Relaxed structures from a DFT study of interstitial H in amorphous Ga-Zn oxide (Ga:Zn = 1:5)

They can include metastable forms and reference structures, such as a clean host or a free molecule. Learned potentials proposed many of the starting structures, and made any amorphous part.

A periodic cell (Ga12HO78Zn60, charge +1), relaxed in r2SCAN:
151
Lattice="12.244 0 0 0 12.244 0 0 0 12.244" pbc="T T T"
Zn 9.058 4.5 0.001
O 2.864 9.782 0.064
Ga 0.972 3.577 0.182
O 10.102 10.014 0.242
O 4.945 12.206 0.322
Zn 7.442 2.185 0.352
Ga 3.885 8.266 0.356
O 0.874 5.346 0.629
O 12.196 0.369 0.713
Ga 8.636 9.005 0.692
O 9.388 2.45 0.808
Zn 5.761 10.585 0.935
Zn 5.873 4.398 1.114
Zn 2.742 5.785 1.078
Zn 11.467 6.201 1.313
Zn 11.159 11.229 1.525
O 9.782 5.319 1.567
O 5.205 8.878 1.664
O 0.24 9.793 1.682
O 3.061 1.465 1.762
O 0.509 2.826 1.77
O 4.108 4.702 1.787
Ga 1.176 1.101 1.862
O 2.72 7.655 1.888
Zn 2.176 9.761 1.879
O 9.367 12.011 1.939
O 6.26 2.465 1.959
Zn 5.013 0.852 2.122
Ga 9.479 1.584 2.432
O 6.499 5.964 2.453
O 8.218 9.097 2.53
Zn 6.602 7.881 2.69
Zn 3.381 3.133 2.758
Zn 8.412 5.577 2.832
O 5.989 11.459 2.848
O 12.13 6.831 3.037
Zn 7.965 11.108 2.996
Zn 11.98 8.811 3.198
Zn 4.88 9.827 3.423
O 0.975 0.287 3.474
Zn 0.046 3.581 3.513
Zn 4.922 5.394 3.486
Zn 1.883 7.072 3.521
O 3.087 10.438 3.459
O 10.77 2.13 3.614
O 8.139 1.539 3.716
Ga 6.755 2.824 3.854
O 1.95 3.855 3.881
O 4.988 3.497 4.129
Zn 2.654 0.017 4.294
O 7.924 4.235 4.316
Zn 10.775 6.406 4.373
O 8.825 6.764 4.389
O 4.342 0.896 4.498
O 6.002 8.615 4.5
Zn 9.008 8.695 4.45
O 3.485 6.245 4.576
O 10.833 9.189 4.647
Zn 11.881 0.896 4.676
O 1.176 8.45 4.746
Zn 9.627 3.338 4.806
O 11.143 4.536 4.776
O 7.84 11.276 4.946
Zn 5.997 12.099 4.872
Zn 2.473 9.741 5.197
Zn 8.945 0.596 5.342
Ga 2.611 4.759 5.291
Zn 4.801 7.482 5.6
Zn 7.673 5.702 5.66
O 6.497 2.117 5.793
Ga 4.626 2.241 5.783
O 10.693 12.168 5.894
Ga 12.086 8.576 6.018
Zn 6.926 9.725 5.957
O 2.055 11.462 6.101
O 0.36 1.924 6.182
O 11.267 6.928 6.318
O 9.276 2.291 6.432
O 3.599 3.647 6.449
O 3.72 8.857 6.357
O 8.676 9.054 6.532
O 5.529 10.986 6.477
Zn 11.635 4.95 6.621
O 5.897 6.166 6.56
O 1.363 4.985 6.656
Zn 9.955 10.607 6.783
Zn 0.344 11.889 6.974
Zn 1.651 2.926 7.083
Zn 3.665 11.473 7.122
O 11.818 9.97 7.203
Ga 7.617 2.35 7.282
Zn 9.678 7.45 7.301
O 4.416 1.086 7.417
Zn 11.033 1.981 7.399
O 8.503 5.955 7.441
Zn 4.627 5.113 7.593
O 1.225 8.06 7.921
Ga 3.011 8.536 7.983
Zn 6.018 12.082 7.986
O 7.659 0.714 8.093
O 10.915 3.908 8.088
Zn 1.618 6.178 8.149
Zn 6.888 6.739 8.262
O 3.591 6.813 8.422
O 11.964 0.611 8.587
O 7.444 3.545 8.625
Zn 9.085 4.565 8.722
O 9.578 10.972 8.77
O 2.051 2.649 8.886
Zn 12.053 8.948 8.923
O 3.222 10.214 8.854
Zn 3.955 2.144 8.957
Zn 8.813 9.314 9.025
O 10.327 8.009 9.122
O 4.358 4.158 9.195
O 7.218 8.411 9.28
H 4.093 10.43 9.274
Zn 8.71 0.405 9.596
O 5.574 11.263 9.723
O 1.029 5.38 9.798
Zn 11.235 11.475 9.797
Zn 0.945 1.42 9.893
Zn 11.625 4.289 9.868
O 6.216 5.897 9.904
Zn 2.595 4.168 10.049
Zn 6.152 3.865 10.123
Zn 4.402 6.598 10.197
O 0.277 10.125 10.419
O 9.858 5.032 10.515
Zn 6.252 9.636 10.471
O 5.005 1.987 10.596
O 2.302 0.435 10.798
Zn 10.095 6.98 10.776
O 10.101 0.343 10.916
Zn 2.11 10.828 10.905
Ga 5.757 0.37 10.971
O 12.131 2.836 11.084
Zn 7.004 7.144 11.084
O 7.525 0.726 11.331
Zn 1.11 6.623 11.298
O 5.249 8.165 11.264
O 3.05 6.776 11.589
O 2.673 3.402 11.812
Zn 3.392 1.564 11.928
O 7.107 4.036 11.943
O 11.679 7.375 11.875
O 8.583 7.426 12.026
Zn 10.947 1.634 12.074
Zn 11.893 9.272 12.068
O 7.388 10.19 12.124
Zn 8.844 11.664 12.154

A periodic cell (Ga12HO78Zn60, charge +1), relaxed in HSE06:
151
Lattice="12.244 0 0 0 12.244 0 0 0 12.244" pbc="T T T"
O 2.87 9.778 0.058
Ga 0.973 3.57 0.181
O 10.094 10.014 0.257
O 4.947 12.201 0.327
Zn 7.443 2.188 0.353
Ga 3.879 8.264 0.35
O 0.877 5.337 0.612
O 12.175 0.396 0.748
Ga 8.625 9.012 0.687
O 9.382 2.447 0.818
Zn 5.763 10.58 0.943
Zn 5.871 4.379 1.135
Zn 2.744 5.782 1.064
Zn 11.469 6.184 1.291
Zn 11.156 11.232 1.527
O 9.767 5.332 1.552
O 5.188 8.877 1.664
O 0.25 9.805 1.653
O 3.056 1.457 1.773
O 0.533 2.842 1.781
O 4.097 4.692 1.79
Ga 1.171 1.112 1.878
O 2.716 7.645 1.884
Zn 2.184 9.763 1.872
O 9.355 12.013 1.945
O 6.264 2.46 1.97
Zn 5.012 0.849 2.121
Ga 9.478 1.58 2.436
O 6.488 5.96 2.456
O 8.19 9.093 2.515
Zn 6.574 7.879 2.689
Zn 3.364 3.132 2.762
Zn 8.399 5.573 2.827
O 5.981 11.454 2.854
O 12.129 6.806 3.024
Zn 7.956 11.105 3.001
Zn 11.98 8.766 3.119
Zn 4.872 9.826 3.423
O 0.979 0.301 3.485
Zn 0.054 3.579 3.528
Zn 4.908 5.381 3.483
Zn 1.89 7.08 3.525
O 3.076 10.42 3.477
O 10.769 2.126 3.611
O 8.146 1.549 3.723
Ga 6.759 2.827 3.861
O 1.953 3.858 3.906
O 4.993 3.491 4.133
O 7.926 4.233 4.316
Zn 2.654 12.242 4.301
Zn 10.769 6.38 4.354
O 8.828 6.757 4.377
Zn 8.982 8.685 4.429
O 4.338 0.898 4.507
O 5.992 8.612 4.506
O 10.8 9.216 4.529
O 3.484 6.246 4.583
Zn 11.882 0.906 4.683
O 1.146 8.46 4.724
Zn 9.625 3.329 4.806
O 11.142 4.527 4.787
O 7.838 11.284 4.947
Zn 5.995 12.105 4.879
Zn 2.446 9.73 5.219
Zn 8.956 0.597 5.337
Ga 2.621 4.763 5.304
Zn 4.789 7.49 5.62
Zn 7.675 5.707 5.657
O 6.501 2.126 5.799
Ga 4.632 2.242 5.78
Ga 11.981 8.627 5.894
Zn 6.925 9.733 5.95
O 10.699 12.153 5.893
O 2.048 11.458 6.111
O 0.365 1.937 6.183
O 11.266 6.959 6.286
O 9.282 2.285 6.435
O 3.61 3.649 6.449
O 3.692 8.852 6.377
O 8.687 9.056 6.505
O 5.527 10.986 6.477
Zn 11.658 4.975 6.613
O 5.905 6.17 6.556
O 1.383 5 6.671
Zn 9.934 10.625 6.818
Zn 0.33 11.877 6.975
Zn 1.66 2.935 7.086
Zn 3.662 11.474 7.123
O 11.808 9.933 7.166
Ga 7.627 2.343 7.281
Zn 9.682 7.453 7.292
O 4.423 1.086 7.411
Zn 11.048 1.998 7.396
O 8.509 5.96 7.438
Zn 4.638 5.112 7.599
Ga 3.042 8.547 8.029
Zn 6.018 12.089 7.981
O 7.662 0.712 8.088
O 10.93 3.925 8.079
O 1.29 8.058 8.112
Zn 1.661 6.184 8.173
Zn 6.894 6.746 8.257
O 3.648 6.815 8.414
O 11.964 0.61 8.584
O 7.467 3.532 8.625
Zn 9.098 4.568 8.712
O 9.564 10.968 8.784
O 2.068 2.631 8.881
Zn 12.045 8.947 8.907
O 3.268 10.237 8.864
Zn 3.974 2.146 8.95
O 10.321 8.001 9.117
Zn 8.83 9.296 9.056
O 4.373 4.155 9.203
O 7.208 8.428 9.266
H 4.131 10.481 9.28
Zn 8.687 0.402 9.611
O 5.578 11.272 9.722
O 1.05 5.352 9.8
Zn 11.221 11.494 9.802
Zn 0.955 1.418 9.889
Zn 11.633 4.285 9.866
O 6.235 5.9 9.899
Zn 6.17 3.871 10.117
Zn 2.608 4.137 10.058
Zn 4.421 6.6 10.198
O 0.254 10.139 10.409
O 9.867 5.029 10.512
Zn 6.242 9.64 10.463
O 4.997 1.971 10.598
O 2.273 0.421 10.825
Zn 10.105 6.974 10.78
O 10.087 0.349 10.924
Zn 2.098 10.811 10.894
Ga 5.75 0.365 10.979
O 12.13 2.834 11.088
Zn 7.002 7.162 11.073
O 7.514 0.723 11.337
Zn 1.121 6.608 11.282
O 5.252 8.169 11.27
O 3.065 6.774 11.588
O 2.669 3.384 11.821
Zn 3.384 1.545 11.93
O 7.1 4.032 11.948
O 11.694 7.376 11.864
O 8.585 7.449 12.006
Zn 10.94 1.638 12.074
Zn 11.878 9.275 12.052
O 7.382 10.194 12.119
Zn 9.051 4.498 12.236
Zn 8.84 11.67 12.169

A periodic cell (Ga12O78Zn60), relaxed in r2SCAN:
150
Lattice="12.244 0 0 0 12.244 0 0 0 12.244" pbc="T T T"
O 2.745 9.742 0.035
O 7.541 10.215 0.022
Ga 0.969 3.54 0.213
O 4.974 12.128 0.234
Ga 3.821 8.265 0.311
O 10.219 9.926 0.266
Zn 7.635 2.335 0.355
O 0.865 5.318 0.648
O 0.008 0.334 0.746
Ga 8.726 8.966 0.712
Zn 5.803 10.478 0.745
O 9.482 2.37 0.947
Zn 5.839 4.359 1.144
Zn 2.73 5.767 1.128
Zn 11.475 6.228 1.31
O 9.703 5.52 1.502
Zn 11.184 11.193 1.523
O 5.207 8.821 1.575
O 0.282 9.781 1.741
O 3.115 1.394 1.754
O 0.559 2.78 1.806
O 4.075 4.649 1.813
Ga 1.227 1.052 1.905
O 6.304 2.459 1.945
O 2.719 7.643 1.892
Zn 2.2 9.806 1.893
Zn 5.117 0.807 1.991
O 9.407 11.917 2.024
Ga 9.492 1.481 2.523
O 6.481 5.939 2.47
O 8.257 8.999 2.558
Zn 6.6 7.854 2.665
Zn 3.422 3.042 2.797
O 5.982 11.416 2.796
Zn 8.41 5.582 2.865
O 12.14 6.832 3.046
Zn 7.943 11.02 2.978
Zn 11.992 8.822 3.252
Zn 4.88 9.794 3.319
O 1.03 0.287 3.547
Zn 0.073 3.504 3.55
Zn 4.91 5.363 3.498
Zn 1.885 7.09 3.534
O 3.106 10.441 3.481
O 10.798 2.078 3.671
O 8.125 1.514 3.781
Ga 6.757 2.81 3.869
O 1.976 3.719 3.941
O 4.995 3.475 4.13
O 7.94 4.226 4.293
Zn 2.693 0.019 4.404
Zn 10.797 6.402 4.392
O 8.842 6.74 4.438
O 5.97 8.593 4.464
Zn 9.025 8.676 4.464
O 4.376 0.903 4.556
O 3.451 6.204 4.569
Zn 11.865 0.81 4.717
O 10.852 9.143 4.71
Zn 9.642 3.327 4.784
O 11.17 4.52 4.767
O 1.2 8.459 4.772
Zn 5.923 11.983 4.808
O 7.783 11.248 4.929
Zn 2.516 9.748 5.228
Ga 2.606 4.711 5.299
Zn 8.854 0.583 5.436
Zn 4.79 7.45 5.574
Zn 7.658 5.666 5.66
Ga 4.66 2.22 5.857
O 6.52 2.256 5.871
O 10.622 12.193 5.932
Zn 6.9 9.696 5.953
Ga 12.141 8.536 6.086
O 2.162 11.439 6.211
O 0.403 1.796 6.25
O 11.259 6.899 6.346
O 9.312 2.365 6.436
O 3.706 8.783 6.371
O 3.613 3.64 6.481
O 5.867 6.119 6.533
O 8.668 9.077 6.53
O 5.525 10.961 6.501
Zn 11.607 4.918 6.635
O 1.341 4.923 6.653
Zn 9.991 10.604 6.816
Zn 0.439 11.921 7.04
Zn 1.66 2.886 7.105
O 11.865 10.011 7.192
Ga 7.677 2.442 7.32
Zn 9.646 7.472 7.27
Zn 11.021 1.939 7.416
O 8.47 5.976 7.437
Zn 3.723 11.343 7.364
O 4.439 1.086 7.467
Zn 4.58 5.098 7.595
O 1.139 8.005 7.868
Zn 6.117 12.207 7.867
O 7.812 0.754 8.005
Ga 2.944 8.485 7.985
O 10.924 3.891 8.125
Zn 1.567 6.122 8.149
Zn 6.832 6.748 8.227
O 3.514 6.75 8.425
O 11.961 0.594 8.638
O 7.479 3.582 8.704
Zn 9.104 4.632 8.732
O 9.566 10.961 8.796
O 2.085 2.633 8.906
Zn 11.992 8.978 8.905
Zn 8.569 9.408 8.933
O 3.388 10.016 8.94
Zn 3.984 2.118 9.032
O 6.903 8.579 9.026
O 10.202 8.14 9.064
O 4.378 4.223 9.268
Zn 8.7 0.374 9.629
O 5.877 11.455 9.627
Zn 5.276 9.671 9.694
O 1.018 5.343 9.816
Zn 11.235 11.44 9.839
Zn 0.965 1.4 9.923
Zn 11.588 4.274 9.929
O 6.271 6.032 9.957
Zn 2.591 4.141 10.081
Zn 6.173 3.968 10.16
Zn 4.395 6.51 10.186
O 0.335 10.104 10.377
O 9.872 5.184 10.471
O 2.384 0.38 10.695
O 5.038 2.037 10.658
Zn 10.156 7.131 10.697
Zn 2.285 10.736 10.677
Zn 6.89 7.653 10.913
O 10.127 0.297 10.969
Ga 5.87 0.433 10.966
O 12.127 2.806 11.108
O 5.078 8.361 11.108
Zn 1.131 6.581 11.308
O 7.609 0.837 11.368
O 3.079 6.706 11.614
O 2.656 3.334 11.823
O 11.722 7.393 11.85
Zn 3.402 1.494 11.911
O 8.512 7.446 11.895
O 7.105 4.139 11.969
Zn 10.955 1.607 12.139
Zn 8.774 5.165 12.119
Zn 12.052 9.29 12.083
Zn 8.861 11.661 12.196

A periodic cell (Ga12HO78Zn60, charge -1), relaxed in r2SCAN:
151
Lattice="12.244 0 0 0 12.244 0 0 0 12.244" pbc="T T T"
Zn 8.889 11.897 0.038
O 2.971 9.798 0.074
Ga 1.018 3.612 0.181
O 10.242 10.075 0.244
O 4.955 12.199 0.208
Ga 4.022 8.255 0.385
Zn 5.668 10.386 0.41
O 0.974 5.424 0.497
O 7.575 10.583 0.54
Zn 7.377 2.385 0.559
O 0.03 0.461 0.719
Zn 5.658 5.164 0.762
Ga 8.744 9.155 0.763
O 9.399 2.539 0.91
Zn 2.794 5.801 1.081
Zn 11.503 6.24 1.284
O 9.73 5.491 1.499
Zn 11.259 11.272 1.512
O 5.273 8.889 1.689
O 0.3 9.794 1.708
O 3.093 1.396 1.791
O 0.576 2.923 1.8
O 2.693 7.67 1.821
Zn 2.232 9.78 1.849
Ga 1.203 1.174 1.936
O 4.085 4.653 1.87
Zn 5.066 0.709 2.052
O 6.244 2.28 2.114
O 9.511 12.07 2.051
O 6.494 6.071 2.431
Ga 9.556 1.625 2.506
O 8.368 9.047 2.627
Zn 6.688 7.97 2.739
Zn 3.531 3.042 2.825
Zn 8.403 5.636 2.84
Zn 7.893 11.092 2.829
O 12.179 6.806 3.024
O 5.949 11.492 2.969
Zn 12.067 8.812 3.236
Zn 4.903 9.876 3.35
O 0.991 0.314 3.526
Zn 4.992 5.349 3.485
Zn 1.947 7.072 3.501
O 3.082 10.442 3.477
O 10.89 2.167 3.644
Zn 0.125 3.593 3.594
O 8.271 1.674 3.835
Ga 6.744 2.815 3.886
O 2.028 3.683 3.997
O 5.008 3.518 4.23
O 7.894 4.287 4.293
Zn 2.656 0.016 4.382
Zn 10.818 6.439 4.393
O 8.867 6.788 4.422
O 5.992 8.639 4.524
Zn 9.106 8.748 4.478
O 4.306 0.921 4.629
O 3.498 6.223 4.572
Zn 11.879 0.879 4.737
O 10.949 9.14 4.71
Zn 9.618 3.364 4.765
O 11.161 4.557 4.793
O 1.242 8.396 4.78
O 7.875 11.274 4.868
Zn 5.979 12.075 4.871
Zn 2.519 9.725 5.205
Ga 2.676 4.724 5.312
Zn 8.924 0.578 5.396
Zn 4.801 7.493 5.601
Zn 7.68 5.723 5.652
O 6.51 2.13 5.864
Ga 4.636 2.206 5.921
Zn 6.987 9.742 5.914
O 10.682 12.218 5.981
Ga 12.192 8.533 6.113
O 2.131 11.412 6.194
O 0.417 1.824 6.282
O 9.33 2.385 6.425
O 11.282 6.909 6.358
O 3.719 8.841 6.415
O 5.877 6.138 6.54
O 8.743 9.113 6.544
O 5.618 10.987 6.519
O 3.64 3.656 6.555
Zn 11.63 4.941 6.653
O 1.379 4.951 6.657
Zn 10.022 10.641 6.876
Zn 1.684 2.93 7.102
Zn 0.437 11.919 7.061
O 11.872 9.993 7.241
Zn 3.768 11.265 7.229
Ga 7.693 2.434 7.292
Zn 9.686 7.487 7.295
Zn 11.028 1.956 7.428
O 8.497 5.998 7.43
O 4.408 1.003 7.497
Zn 4.634 5.085 7.62
Zn 6.139 0.002 7.903
O 1.153 8.003 7.865
O 7.855 0.769 8.017
Ga 2.951 8.498 8.032
O 10.901 3.912 8.127
Zn 1.621 6.125 8.191
Zn 6.852 6.79 8.208
O 3.561 6.792 8.463
O 7.417 3.61 8.637
O 11.95 0.587 8.665
Zn 9.058 4.645 8.746
O 2.057 2.574 8.899
O 6.886 8.642 8.928
Zn 8.599 9.385 8.942
O 3.429 10.05 8.938
O 9.579 10.96 8.863
Zn 12.004 8.95 8.956
O 10.207 8.097 9.123
Zn 3.68 1.523 9.199
O 4.388 4.431 9.392
Zn 8.711 0.406 9.646
Zn 5.319 9.734 9.56
O 6.035 11.5 9.679
O 1.042 5.28 9.812
Zn 11.586 4.308 9.911
Zn 11.233 11.439 9.899
Zn 0.897 1.412 9.975
Zn 2.626 4.036 10.042
O 6.393 6.102 9.952
Zn 6.148 3.857 10.162
Zn 4.431 6.295 10.172
O 0.359 10.122 10.414
O 2.493 0.382 10.549
O 5.018 2.039 10.542
O 9.831 5.101 10.524
Zn 2.349 10.676 10.693
Zn 9.979 7.081 10.793
H 2.217 7.728 10.799
Zn 6.842 7.71 10.909
O 10.14 0.395 10.967
Ga 5.93 0.513 10.982
O 12.134 2.848 11.117
Zn 1.077 6.726 11.181
O 5.335 8.88 11.3
O 7.626 1.019 11.409
O 2.676 3.252 11.801
O 11.59 7.364 11.867
O 8.463 7.738 11.89
Zn 3.436 1.438 11.986
O 7.005 4.167 12.011
O 4.295 6.446 12.091
Zn 11.981 9.248 12.075
Zn 10.923 1.713 12.152
Zn 8.933 4.66 12.225

A periodic cell (Ga12HO78Zn60, charge -1), relaxed in HSE06:
151
Lattice="12.244 0 0 0 12.244 0 0 0 12.244" pbc="T T T"
O 2.963 9.787 0.069
Zn 8.886 11.905 0.06
Ga 1.014 3.609 0.181
O 4.96 12.198 0.211
O 10.241 10.073 0.263
Ga 4.021 8.259 0.38
Zn 5.672 10.382 0.409
O 0.974 5.416 0.494
O 7.577 10.581 0.543
Zn 7.392 2.399 0.558
O 0.03 0.469 0.735
Zn 5.654 5.172 0.766
Ga 8.742 9.16 0.764
O 9.401 2.518 0.922
Zn 2.797 5.807 1.067
Zn 11.499 6.236 1.279
O 9.718 5.494 1.489
Zn 11.262 11.276 1.516
O 5.263 8.893 1.687
O 0.3 9.796 1.716
O 3.092 1.396 1.792
O 0.582 2.927 1.8
O 2.696 7.664 1.825
Zn 2.232 9.772 1.846
Ga 1.205 1.182 1.942
O 4.078 4.651 1.864
Zn 5.08 0.712 2.048
O 6.263 2.275 2.121
O 9.509 12.067 2.066
O 6.491 6.074 2.434
Ga 9.555 1.618 2.514
O 8.36 9.039 2.621
Zn 6.671 7.973 2.74
Zn 3.523 3.045 2.826
Zn 8.399 5.635 2.843
Zn 7.89 11.083 2.836
O 12.178 6.796 3.022
O 5.948 11.494 2.978
Zn 12.071 8.793 3.23
Zn 4.901 9.881 3.346
O 0.997 0.33 3.53
Zn 4.984 5.338 3.477
Zn 1.951 7.072 3.506
O 3.079 10.433 3.482
O 10.888 2.167 3.643
Zn 0.123 3.596 3.591
O 8.279 1.685 3.845
Ga 6.747 2.819 3.888
O 2.026 3.689 4.003
O 5.013 3.514 4.226
O 7.893 4.287 4.298
Zn 2.659 0.006 4.383
Zn 10.823 6.435 4.401
O 8.871 6.782 4.42
O 5.987 8.641 4.526
Zn 9.104 8.738 4.473
O 4.304 0.924 4.637
O 3.498 6.215 4.576
Zn 11.885 0.892 4.739
O 10.946 9.114 4.699
Zn 9.614 3.353 4.77
O 11.155 4.553 4.794
O 1.238 8.393 4.781
O 7.878 11.277 4.871
Zn 5.983 12.083 4.875
Zn 2.508 9.723 5.207
Ga 2.684 4.718 5.314
Zn 8.935 0.578 5.393
Zn 4.796 7.497 5.606
Zn 7.678 5.728 5.654
O 6.51 2.134 5.871
Ga 4.641 2.2 5.925
Zn 6.984 9.752 5.911
O 10.691 12.206 5.97
Ga 12.183 8.529 6.1
O 2.128 11.409 6.194
O 0.42 1.823 6.29
O 9.33 2.377 6.433
O 11.292 6.905 6.362
O 3.713 8.844 6.416
O 3.65 3.653 6.548
O 5.875 6.145 6.543
O 8.741 9.11 6.537
O 5.62 10.995 6.521
Zn 11.645 4.934 6.644
O 1.393 4.945 6.66
Zn 10.024 10.636 6.877
Zn 1.692 2.929 7.105
Zn 0.427 11.916 7.058
O 11.871 9.981 7.228
Zn 3.768 11.26 7.223
Ga 7.695 2.429 7.294
Zn 9.691 7.486 7.285
Zn 11.035 1.958 7.431
O 8.497 6.006 7.428
O 4.404 1.001 7.497
Zn 4.63 5.085 7.621
Zn 6.134 0.008 7.908
O 1.16 8.004 7.868
O 7.845 0.779 8.03
Ga 2.95 8.498 8.031
O 10.906 3.914 8.123
Zn 1.631 6.13 8.191
Zn 6.854 6.799 8.206
O 3.564 6.797 8.455
O 7.427 3.61 8.632
O 11.954 0.586 8.67
Zn 9.065 4.649 8.735
O 2.066 2.567 8.897
O 6.89 8.65 8.929
Zn 12.01 8.95 8.946
Zn 8.613 9.377 8.94
O 3.432 10.043 8.933
O 9.57 10.966 8.856
O 10.208 8.101 9.113
Zn 3.68 1.508 9.204
O 4.388 4.441 9.398
Zn 5.322 9.744 9.565
Zn 8.694 0.396 9.661
O 6.024 11.512 9.685
O 1.045 5.274 9.803
Zn 11.587 4.305 9.908
O 6.394 6.112 9.947
Zn 11.218 11.444 9.894
Zn 0.904 1.415 9.973
Zn 2.628 4.024 10.044
Zn 6.15 3.859 10.152
Zn 4.438 6.302 10.167
O 0.345 10.121 10.411
O 5.016 2.037 10.543
O 9.835 5.117 10.512
O 2.492 0.376 10.551
Zn 2.339 10.668 10.686
Zn 9.987 7.096 10.789
H 2.226 7.719 10.791
Zn 6.844 7.722 10.896
O 10.131 0.388 10.977
Ga 5.925 0.519 10.989
O 12.131 2.85 11.12
Zn 1.067 6.711 11.174
O 5.335 8.883 11.301
O 7.618 1.014 11.416
O 2.662 3.241 11.8
O 11.595 7.37 11.867
O 8.466 7.756 11.878
Zn 3.43 1.43 11.989
O 7.003 4.174 12.009
O 4.298 6.456 12.089
Zn 11.977 9.253 12.08
Zn 10.924 1.71 12.151
Zn 8.915 4.701 12.202

A periodic cell (Ga12O78Zn60), relaxed in r2SCAN:
150
Lattice="12.244 0 0 0 12.244 0 0 0 12.244" pbc="T T T"
Zn 8.915 11.884 0.04
Ga 1.026 3.555 0.221
O 4.933 12.125 0.21
O 10.265 10.079 0.259
Ga 4.033 8.221 0.383
Zn 5.727 10.355 0.438
Zn 7.371 2.355 0.57
O 0.914 5.372 0.551
O 7.611 10.575 0.566
O 0.048 0.427 0.704
Zn 5.639 5.107 0.762
Ga 8.781 9.149 0.789
O 9.404 2.536 0.905
Zn 2.752 5.787 1.103
Zn 11.46 6.228 1.378
O 9.705 5.483 1.504
Zn 11.262 11.273 1.558
O 5.247 8.878 1.691
O 0.306 9.802 1.747
O 3.097 1.371 1.79
O 0.559 2.868 1.821
Zn 2.238 9.688 1.839
Ga 1.21 1.126 1.94
O 4.073 4.648 1.856
O 2.703 7.623 1.876
Zn 5.066 0.674 2.049
O 6.22 2.265 2.111
O 9.521 12.073 2.062
O 6.472 6.066 2.407
Ga 9.55 1.629 2.512
O 8.369 9.029 2.64
Zn 6.685 7.96 2.737
Zn 3.545 3.021 2.817
Zn 8.377 5.634 2.844
Zn 7.906 11.085 2.835
O 5.954 11.464 2.966
O 12.174 6.808 3.069
Zn 12.066 8.813 3.261
Zn 4.902 9.858 3.37
O 3.077 10.417 3.447
O 0.984 0.278 3.531
Zn 4.981 5.345 3.477
Zn 0.128 3.557 3.618
Zn 1.944 7.047 3.554
O 10.879 2.154 3.663
O 8.253 1.664 3.83
Ga 6.731 2.807 3.887
O 2.034 3.669 3.98
O 4.995 3.512 4.223
O 7.882 4.281 4.288
Zn 10.804 6.429 4.423
O 8.859 6.777 4.434
Zn 2.661 12.24 4.372
O 5.996 8.62 4.525
Zn 9.098 8.737 4.491
O 4.314 0.895 4.632
O 3.506 6.198 4.596
Zn 11.878 0.855 4.738
O 10.935 9.148 4.724
Zn 9.608 3.366 4.766
O 11.161 4.548 4.796
O 1.237 8.386 4.809
O 7.884 11.259 4.871
Zn 5.987 12.051 4.866
Zn 2.524 9.713 5.189
Ga 2.695 4.682 5.308
Zn 8.917 0.578 5.395
Zn 4.811 7.473 5.607
Zn 7.686 5.703 5.665
O 6.508 2.142 5.876
Ga 4.638 2.171 5.933
Zn 6.993 9.725 5.916
O 10.676 12.232 6.006
Ga 12.169 8.537 6.112
O 2.142 11.393 6.186
O 0.436 1.804 6.277
O 9.328 2.387 6.423
O 11.291 6.903 6.382
O 3.718 8.822 6.405
O 5.625 10.969 6.518
O 3.645 3.622 6.563
Zn 11.643 4.925 6.647
O 5.888 6.126 6.559
O 8.744 9.101 6.567
O 1.391 4.921 6.652
Zn 10.018 10.642 6.878
Zn 1.694 2.897 7.119
Zn 0.46 11.901 7.063
O 11.873 9.986 7.246
Zn 3.779 11.252 7.216
Ga 7.699 2.426 7.301
Zn 9.685 7.474 7.31
Zn 11.024 1.907 7.396
O 8.509 5.975 7.442
O 4.414 0.979 7.506
Zn 4.676 5.033 7.601
O 1.163 7.994 7.941
Zn 6.154 12.222 7.903
O 7.863 0.756 8.011
Ga 2.959 8.505 8.026
O 10.922 3.888 8.117
Zn 1.676 6.118 8.129
Zn 6.87 6.774 8.225
O 3.564 6.81 8.514
O 11.968 0.57 8.662
O 7.458 3.586 8.669
Zn 9.087 4.64 8.766
O 2.069 2.572 8.924
O 6.884 8.625 8.948
Zn 8.588 9.387 8.934
O 3.441 10.049 8.938
O 9.58 10.951 8.865
Zn 11.97 8.946 8.954
O 10.195 8.079 9.146
Zn 3.687 1.482 9.206
O 4.445 4.402 9.374
Zn 5.322 9.725 9.568
Zn 8.699 0.396 9.652
O 6.053 11.483 9.681
O 1.121 5.277 9.791
Zn 11.612 4.196 9.873
Zn 11.229 11.433 9.894
Zn 0.91 1.379 9.974
O 6.45 6.09 9.985
Zn 2.713 3.993 10.07
Zn 4.505 6.261 10.148
Zn 6.185 3.812 10.176
O 0.362 10.108 10.398
O 9.902 5.095 10.545
O 2.506 0.364 10.56
O 5.004 2.007 10.577
Zn 2.35 10.67 10.662
Zn 9.937 7.086 10.815
Zn 6.859 7.724 10.918
O 10.141 0.397 10.958
Ga 5.922 0.474 11.002
O 12.16 2.822 11.127
Zn 0.648 6.418 11.152
O 5.336 8.877 11.32
O 7.616 0.991 11.426
O 2.689 3.256 11.836
O 11.57 7.429 11.939
O 8.464 7.735 11.923
Zn 3.443 1.427 11.998
O 7.01 4.143 12.018
O 4.161 6.435 12.029
Zn 12.042 9.318 12.101
Zn 10.934 1.684 12.165
Zn 8.957 4.603 12.229
O 2.752 9.535 12.197
